Relaxed structures: amorphous Hf51La29Sc20 oxynitride with 19% N

A learned potential made each cell by melting and quenching, and DFT then relaxed it at 0 K.

A cell of the glass, with its volume free (Hf20La12N12O52Sc8), relaxed in r2SCAN+rVV10:
104
Lattice="11.3979 0 0 0 11.3979 0 0 0 11.3979" pbc="T T T"
Hf 7.62 1.376 0.13
O 5.406 4.89 0.144
La 4.737 7.288 0.18
O 10.631 9.634 0.246
Hf 10.655 0.324 0.421
Hf 9.983 3.909 0.461
O 2.781 6.088 0.475
Sc 4.923 10.945 0.544
Hf 2.229 1.496 0.578
O 5.675 1.727 0.809
O 0.234 5.235 0.979
O 6.938 10.897 1.1
O 7.995 3.056 1.331
Hf 6.942 4.864 1.324
O 1.207 8.191 1.274
O 4.353 9.164 1.364
O 0.505 1.454 1.713
N 8.457 8.765 1.703
O 3.432 0.29 1.883
O 2.672 3.024 1.962
Hf 1.595 6.402 2.08
O 6.059 6.677 2.103
Hf 10.777 8.909 2.125
O 9.529 0.539 2.333
O 8.537 5.754 2.435
O 10.282 3.641 2.506
O 0.629 10.404 2.711
La 4.67 2.218 2.823
Hf 8.05 10.604 2.829
Sc 0.895 3.062 2.91
La 2.842 9.568 3.048
O 6.046 4.177 3.066
Hf 7.613 7.511 3.098
O 3.188 6.747 3.34
Hf 10.257 5.538 3.501
N 11.36 7.376 3.492
O 6.903 0.795 3.58
O 0.961 4.981 3.593
La 8.24 2.77 3.758
O 9.801 9.794 3.776
Sc 4.999 5.811 3.915
Hf 11.075 0.339 4.005
O 7.06 9.386 4.128
N 0.83 2.027 4.703
O 8.938 7.072 4.679
O 6.319 6.942 4.841
O 4.367 1.72 5.035
O 3.958 9.944 5.005
O 9.622 1.371 5.132
N 9.736 4.356 5.064
Hf 10.854 8.55 5.286
La 1.792 6.048 5.466
La 5.726 11.361 5.457
O 3.989 5.161 5.591
O 0.008 10.555 5.586
O 1.542 8.277 5.702
Sc 7.274 8.433 5.912
Hf 10.882 2.93 6.048
N 6.917 4.26 6.186
Hf 8.454 5.544 6.209
O 9.111 9.159 6.318
La 2.865 2.513 6.45
O 10.766 6.989 6.768
O 0.802 4.318 6.919
La 3.461 8.903 6.957
O 5.971 9.447 7.128
O 7.366 0.507 7.18
Hf 5.352 5.105 7.266
La 9.817 11.263 7.318
O 7.646 7.121 7.544
N 10.338 2.097 7.844
O 4.337 0.158 7.917
O 4.228 3.625 7.94
O 1.6 1.357 8.009
La 7.875 2.799 8.014
N 9.173 4.836 7.961
O 4.774 7.013 7.988
Sc 9.454 8.299 8.162
Hf 11.07 5.58 8.29
O 10.909 9.541 8.497
Hf 6.208 11.187 8.729
Sc 6.271 8.189 8.755
O 6.461 4.68 8.97
O 2.481 9.534 8.977
O 8.027 9.559 8.977
Hf 2.58 0.089 9.169
O 1.361 6.321 9.234
Hf 0.221 2.255 9.497
Sc 8.1 5.84 9.484
O 10.031 6.96 9.517
N 6.696 1.516 9.733
O 11.125 4.248 9.964
La 4.771 3.097 10.19
La 0.7 8.506 10.169
N 5.766 9.778 10.269
N 2.128 2.988 10.486
O 7.103 7.426 10.469
N 0.927 0.423 10.558
O 3.733 0.675 10.672
Sc 1.558 4.936 10.731
O 8.797 11.192 10.929
N 9.937 2.088 10.957
Hf 7.763 9.443 11.114
O 8.447 4.999 11.226

A cell of the glass, with its volume free (Hf20La11N12O49Sc7), relaxed in r2SCAN+rVV10:
99
Lattice="11.2136 0 0 0 11.2136 0 0 0 11.2136" pbc="T T T"
N 2.733 9.356 0.028
N 5.604 4.619 0.08
La 3.184 3.749 0.517
O 9.529 0.354 0.965
O 5.867 11.021 1.084
La 3.534 0.225 1.329
O 10.854 4.632 1.279
O 10.932 8.846 1.325
Sc 0.098 6.778 1.42
N 7.707 8.985 1.364
Hf 3.496 7.839 1.474
O 2.019 2.076 1.939
La 7.728 1.827 2.024
Hf 9.276 9.886 2.055
Hf 5.894 4.882 2.167
O 5.635 2.737 2.294
O 7.928 4.278 2.275
N 1.836 7.167 2.415
N 5.029 6.907 2.605
O 3.775 4.292 2.718
O 3.539 9.518 2.731
O 9.929 6.553 2.838
Hf 9.786 4.476 3.001
O 10.069 2.429 3.27
La 6.093 9.865 3.324
La 1.14 9.235 3.421
O 8.149 11.097 3.353
Hf 1.046 2.349 3.593
O 10.029 9.219 3.935
O 4.676 0.762 4.049
O 0.471 4.351 4.003
Hf 4.658 2.83 4.15
O 0.862 0.453 4.235
N 5.955 4.845 4.193
La 2.511 5.617 4.154
O 7.348 7.979 4.228
Hf 5.652 6.866 4.615
Hf 9.229 7.444 4.561
N 2.709 2.633 4.88
O 9.123 5.191 4.942
La 9.607 0.728 5.157
O 7.649 2.271 5.241
Hf 7.31 4.308 5.514
O 0.051 6.994 5.458
La 2.979 0.216 5.63
O 5.07 9.005 5.623
O 1.779 9.205 5.668
N 3.969 6.509 5.807
Sc 11.102 4.89 5.976
N 5.24 3.352 6.228
O 10.508 2.866 6.306
O 6.832 6.137 6.345
O 9.156 8.118 6.456
O 1.764 4.804 6.604
O 7.385 10.922 6.579
Sc 3.225 8.189 6.723
Sc 3.137 3.363 6.842
Hf 11.203 8.593 6.809
O 10.463 10.467 6.769
O 5.055 0.644 7.017
Hf 6.752 1.789 7.035
Sc 5.065 5.497 7.29
Hf 5.79 9.881 7.258
O 7.637 3.714 7.566
O 2.531 1.623 7.844
O 3.668 9.934 7.767
O 10.548 5.13 7.948
Sc 8.779 9.988 7.929
Hf 9.573 3.219 8.015
O 8.652 1.328 8.132
O 1.522 8.116 8.102
La 8.432 6.66 8.29
O 7.052 8.759 8.33
O 3.782 4.508 8.528
O 4.113 7.256 8.549
O 10.113 8.552 8.653
La 1.869 5.858 8.792
O 6.34 5.63 8.916
Hf 4.337 1.035 8.974
O 5.898 2.233 8.965
Hf 1.324 1.837 9.518
O 5.319 10.579 9.536
Sc 3.875 9.061 9.643
N 10.561 2.631 9.678
O 0.187 0.2 9.877
Hf 6.952 3.816 9.935
N 8.73 4.776 9.891
O 8.355 10.481 9.897
O 1.454 3.874 10.108
Hf 9.388 0.994 10.269
Hf 5.01 6.304 10.25
La 0.456 9.136 10.31
N 3.106 1.533 10.516
Hf 10.613 4.589 10.524
O 0.168 6.52 10.577
O 7.898 2.222 10.914
O 5.369 8.168 10.913
Hf 6.772 9.754 11.009
O 3.205 6.241 11.112

A cell of the glass, with its volume free (Hf19La11N11O50Sc8), relaxed in r2SCAN+rVV10:
99
Lattice="11.032 0 0 0 11.032 0 0 0 11.032" pbc="T T T"
N 2.689 2.674 0.115
O 10.141 0.628 0.162
O 9.305 8.803 0.18
Hf 4.187 1.148 0.495
Hf 0.717 1.841 0.463
Hf 0.071 9.936 0.512
N 1.869 0.083 0.69
O 6.606 7.182 0.899
Sc 3.214 8.981 0.915
O 1.309 8.306 0.998
O 6.196 0.655 1.068
O 5.273 4.715 1.053
N 10.407 6.306 1.179
Hf 3.319 4.181 1.412
Sc 8.379 6.255 1.396
La 7.339 9.571 1.702
La 6.66 2.826 1.785
Sc 10.802 4.526 1.862
O 8.685 4.28 2.166
O 0.549 2.515 2.408
O 1.795 5.269 2.365
O 3.98 10.085 2.449
N 4.07 2.297 2.47
Sc 5.504 6.529 2.471
O 3.525 7.493 2.693
O 8.867 7.856 2.729
O 0.061 10.08 2.803
La 0.142 7.59 3.004
La 2.282 0.501 3.242
O 4.328 4.901 3.262
O 7.209 6.023 3.333
O 6.238 8.388 3.334
O 8.256 10.484 3.955
O 10.483 4.992 4.051
Hf 2.794 5.887 4.093
Hf 4.436 8.923 4.07
O 6.401 3.334 4.206
Hf 8.183 4.409 4.241
Hf 4.341 3.166 4.361
Hf 0.186 3.016 4.453
O 2.252 3.816 4.644
Hf 8.037 7.637 4.594
Hf 10.109 10.541 4.558
O 0.684 1.059 4.798
N 9.194 2.724 4.816
O 4.46 7.035 4.963
O 5.256 10.496 5.107
O 2.767 9.662 5.188
N 10.039 8.582 5.25
O 3.595 1.619 5.594
N 1.68 6.584 5.69
N 8.093 5.869 5.846
O 4.478 4.692 6.01
O 6.665 8.204 5.969
La 7.317 10.529 6.253
O 9.653 0.455 6.469
O 0.201 3.165 6.547
La 10.591 5.687 6.477
Hf 5.667 6.423 6.51
Hf 3.911 10.768 6.583
Hf 9.089 2.408 6.82
La 1.17 8.716 6.849
Sc 1.828 1.947 6.893
Sc 2.815 5.547 7.143
O 7.172 1.826 7.188
O 1.222 0.015 7.27
La 5.105 2.84 7.77
O 4.227 6.825 7.845
O 5.579 10.508 7.819
O 2.796 3.593 7.869
O 3.409 1.082 8.048
O 9.194 4.218 7.963
O 6.216 4.938 8.025
O 3.201 9.407 8.025
Sc 8.025 5.837 8.199
O 1.192 5.611 8.414
Sc 10.468 0.194 8.486
O 9.618 7.189 8.482
O 8.654 10.184 8.47
O 6.747 7.501 8.654
O 9.364 1.848 8.85
Hf 4.951 9.059 9.223
O 1.058 1.645 9.265
Hf 2.257 10.898 9.339
Hf 8.37 8.552 9.457
N 0.56 9.61 9.499
Hf 1.832 3.836 9.641
La 7.197 0.804 9.761
Hf 9.233 3.634 9.953
O 5.238 2.187 10.077
La 5.375 5.894 10.129
O 8.189 5.401 10.244
La 0.442 6.892 10.303
O 6.747 9.541 10.293
N 4.027 10.432 10.409
O 2.905 5.225 10.635
O 4.176 7.805 10.615
N 0.044 3.823 10.803
O 7.936 2.621 10.966

A cell of the glass, with its volume free (Hf20La11N12O49Sc7), relaxed in r2SCAN+rVV10:
99
Lattice="11.1631 0 0 0 11.1631 0 0 0 11.1631" pbc="T T T"
N 1.735 5.675 0.023
Hf 2.987 0.481 0.246
N 3.857 7.503 0.233
O 6.425 7.907 0.389
O 1.856 2.309 0.525
O 0.667 8.108 0.655
O 1.115 10.843 0.784
O 7.672 0.694 0.895
O 7.763 5.087 0.93
La 10.859 5.847 1.103
O 4.501 10.219 1.142
Hf 5.835 4.662 1.207
O 9.279 9.393 1.217
La 8.606 2.907 1.272
Sc 0.313 1.51 1.355
O 3.792 4.126 1.515
Hf 5.731 0.753 1.613
Hf 3.076 5.978 1.559
Hf 0.074 9.458 1.993
N 6.185 2.885 2.125
O 3.491 1.177 2.183
Hf 5.673 8.271 2.311
O 10.718 3.046 2.538
O 5.114 6.202 2.456
O 6.584 10.164 2.553
Sc 8.519 10.758 2.571
O 10.526 0.154 2.755
N 1.695 5.913 3.032
Sc 4.099 2.864 3.209
O 8.416 1.543 3.279
O 7.242 7.569 3.322
O 1.574 9.303 3.395
N 10.386 8.087 3.546
O 5.404 0.952 3.71
O 4.624 8.899 3.848
La 3.135 10.929 4.128
Hf 10.231 1.933 4.22
Hf 1.028 7.457 4.186
Hf 6.832 2.378 4.338
O 8.39 10.002 4.445
O 0.855 0.936 4.648
N 5.409 3.825 4.712
Sc 1.566 4.509 4.677
Sc 6.208 10.284 4.723
Hf 8.649 8.015 4.755
La 5.92 6.261 4.961
N 2.837 2.736 5.066
O 8.576 3.201 5.237
O 0.18 5.934 5.393
O 11.153 3.365 5.48
O 8.359 6.059 5.481
O 6.992 0.945 5.742
La 11.037 10.158 5.682
O 6.708 8.462 5.796
O 9.758 0.854 5.877
O 1.49 8.19 6.04
O 4.558 10.681 5.954
Hf 9.714 4.774 6.217
N 2.711 5.324 6.179
Hf 4.131 3.824 6.337
Sc 1.305 1.99 6.375
O 9.436 8.623 6.697
O 1.531 0.06 7.129
Hf 8.393 1.761 7.078
O 5.506 5.303 7.092
Hf 1.377 6.573 7.183
La 7.199 9.519 7.746
O 10.575 5.995 7.801
N 9.038 3.661 7.877
La 3.809 11.124 8.003
O 4.285 2.73 8.112
O 0.948 3.08 8.279
N 6.891 0.941 8.457
N 9.693 0.992 8.517
Sc 9.907 7.768 8.516
O 5.026 8.911 8.605
O 2.743 6.54 8.723
La 5.069 6.511 8.842
O 0.674 8.292 8.791
O 7.642 7.46 8.929
Hf 10.384 2.807 9.216
La 0.442 10.716 9.409
Hf 5.843 2.411 9.476
O 9.28 9.667 9.512
O 2.287 1.041 9.579
La 8.206 5.165 9.688
Hf 8.249 0.514 10.026
La 2.577 3.565 10.01
O 2.94 9.769 10.11
O 7.756 2.67 10.243
O 5.583 4.486 10.289
O 6.893 10.017 10.274
Hf 2.03 7.613 10.366
O 9.554 6.995 10.559
Hf 4.9 9.166 10.646
O 10.125 4.184 10.702
N 4.86 1.304 10.798
Hf 8.239 8.509 10.904
O 10.18 1.417 10.995

A cell of the glass, with its volume free (Hf19La11N11O50Sc8), relaxed in r2SCAN+rVV10:
99
Lattice="11.0183 0 0 0 11.0183 0 0 0 11.0183" pbc="T T T"
O 10.177 9.909 0.291
Hf 5.403 1.926 0.391
Hf 1.877 2.238 0.533
O 3.831 8.878 0.52
Hf 0.725 8.554 0.728
N 7.147 1.121 0.906
O 3.057 3.878 0.885
O 7.419 6.636 0.955
O 3.649 0.98 1.099
Hf 5.666 8.133 1.108
N 10.226 7.121 1.174
Sc 8.037 2.921 1.273
O 7.263 9.358 1.334
N 6.009 3.714 1.381
O 0.316 4.441 1.585
O 1.749 6.82 1.569
Hf 10.701 0.238 1.766
N 4.928 6.324 1.867
Sc 8.7 8.116 2.19
N 1.127 9.752 2.448
O 9.337 1.62 2.484
O 1.116 1.679 2.464
Sc 4 4.198 2.637
Hf 6.7 5.493 2.653
Sc 7.645 0.172 2.83
O 8.443 4.212 2.892
Hf 0.256 6.184 2.868
O 9.46 9.97 2.923
O 5.049 9.178 3.006
Sc 10.62 3.144 3.064
La 3.268 7.583 3.158
La 3.132 0.075 3.263
O 2.683 5.273 3.614
O 6.733 1.683 3.715
O 3.658 2.377 3.728
O 7.233 7.247 3.655
O 9.862 7.437 3.747
N 5.795 4.416 4.25
O 0.003 4.731 4.28
O 1.232 7.435 4.332
Hf 0.065 9.267 4.322
Hf 7.679 3.201 4.596
O 7.356 10.18 4.75
Hf 5.993 8.747 4.88
O 2.002 10.008 5.042
O 10.613 0.071 5.122
O 9.622 2.657 5.054
O 4.585 7.077 5.164
Hf 4.714 2.848 5.346
Sc 8.823 7.011 5.451
La 2.115 5.71 5.787
N 8.061 4.935 5.876
Hf 5.941 5.744 5.996
O 4.703 9.887 5.961
O 9.907 8.709 6.069
La 1.124 1.292 6.244
O 6.455 2.375 6.24
Hf 10.136 4.308 6.208
N 6.996 7.578 6.36
O 4.203 4.44 6.489
O 10.586 6.23 6.543
La 8.823 10.746 6.583
O 3.626 1.684 6.678
O 1.178 3.746 6.687
Sc 2.865 9.405 6.772
O 2.476 7.522 7.448
La 5.528 0.329 7.704
O 1.4 10.423 7.737
O 9.546 3.638 7.953
O 6.056 5.667 8.108
La 10.802 7.788 8.22
O 0.075 1.717 8.275
La 7.344 3.451 8.269
O 6.946 9.57 8.33
O 7.693 1.134 8.377
La 3.054 3.309 8.436
Hf 6.885 7.596 8.421
O 3.789 9.543 8.694
O 9.842 10.047 8.663
O 8.622 7.17 9.216
Hf 3.276 7.59 9.316
Hf 0.344 0.099 9.415
O 5.224 2.968 9.608
Hf 10.401 3.251 9.713
O 3.235 5.569 9.692
O 2.612 1.337 9.793
O 10.784 5.387 9.827
O 5.479 7.572 10.036
O 5.392 0.256 10.081
O 1.391 3.603 10.067
N 1.453 7.521 10.072
La 7.943 10.621 10.252
N 8.551 3.9 10.537
Hf 3.544 10.57 10.455
La 5.429 5.164 10.627
O 1.595 10.175 10.713
Sc 9.088 5.967 10.837
Hf 1.46 5.512 10.95
N 10.906 1.556 11.009

A cell of the glass, with its volume free (Hf20La10N12O49Sc8), relaxed in r2SCAN+rVV10:
99
Lattice="11.038 0 0 0 11.038 0 0 0 11.038" pbc="T T T"
O 0.708 2.048 0.324
O 2.175 4.71 0.276
Sc 0.459 5.867 0.26
Hf 5.811 0.071 0.552
O 9.818 0.342 0.613
Sc 3.938 3.661 0.647
La 6.147 7.602 0.671
O 7.228 9.722 0.722
Hf 2.275 0.885 0.828
O 9.855 7.04 0.805
Hf 9.889 2.619 1.018
La 0.168 9.087 0.975
O 8.174 3.791 1.145
Hf 3.067 6.767 1.311
O 10.808 4.359 1.449
O 5.616 3.064 1.515
O 4.11 0.145 1.634
O 3.927 5.149 2.142
O 6.607 0.952 2.237
N 2.867 2.45 2.175
N 4.239 8.17 2.25
O 6.873 6.33 2.366
Sc 1.668 4.16 2.452
O 1.349 6.261 2.488
N 1.557 10.738 2.593
La 8.742 10.757 2.594
O 9.152 2 2.776
Sc 7.401 2.98 2.78
La 9.106 6.291 3.048
Hf 4.652 1.804 3.059
Hf 3.252 9.714 3.194
O 10.159 8.68 3.286
O 0.449 2.998 3.58
Hf 1.466 1.318 4.027
La 5.288 5.754 3.993
O 4.704 10.901 4.089
O 8.496 4.193 4.152
O 2.1 8.369 4.247
O 5.91 3.123 4.31
O 10.496 0.374 4.424
O 7.651 10.909 4.528
Sc 1.506 6.432 4.56
Sc 0.361 9.585 4.601
N 3.364 2.027 4.728
O 2.722 4.873 4.662
O 7.629 7.233 4.703
La 6.223 9.138 4.721
Hf 10.033 3.279 5.012
O 10.878 5.253 5.108
O 4.396 7.445 5.388
N 2.239 10.603 5.515
O 0.855 2.141 5.95
Hf 4.072 0.578 6.03
O 8.524 2.073 6.075
Hf 2.805 3.465 6.145
Hf 8.821 10.956 6.129
Hf 6.456 3.386 6.329
Hf 3.003 8.507 6.427
O 6.734 5.38 6.488
N 1.2 7.311 6.569
N 7.665 9.296 6.596
N 10.637 10.065 6.618
Hf 7.822 7.231 6.71
O 4.735 9.776 6.67
O 5.731 1.295 7.102
N 4.604 3.759 7.098
O 10 3.847 7.09
Hf 1.226 0.46 7.158
Hf 0.071 5.589 7.208
O 1.774 4.512 7.554
N 9.622 7.008 7.56
N 2.971 1.53 7.651
Hf 0.009 8.589 7.834
Hf 8.963 2.471 8.131
O 8.459 0.442 8.205
O 3.645 7.73 8.194
O 1.847 9.584 8.168
O 7.174 3.308 8.329
La 6.36 10.017 8.377
O 10.96 1.386 8.532
La 5.092 5.865 8.522
O 6.845 7.566 8.527
Hf 4.685 2.233 8.707
La 1.345 3.202 9.445
O 10.889 5.337 9.416
O 10.147 9.179 9.626
Sc 9.855 0.128 9.725
La 8.826 6.696 9.81
O 4.935 3.894 9.899
Hf 3.004 8.746 9.864
O 6.08 1.257 10.006
O 9.071 2.535 10.139
O 6.954 5.527 10.312
O 4.801 9.7 10.327
O 3.295 1.998 10.39
Sc 6.953 3.559 10.603
O 4.221 6.958 10.654
O 1.899 10.306 10.728
N 1.655 7.618 11.003
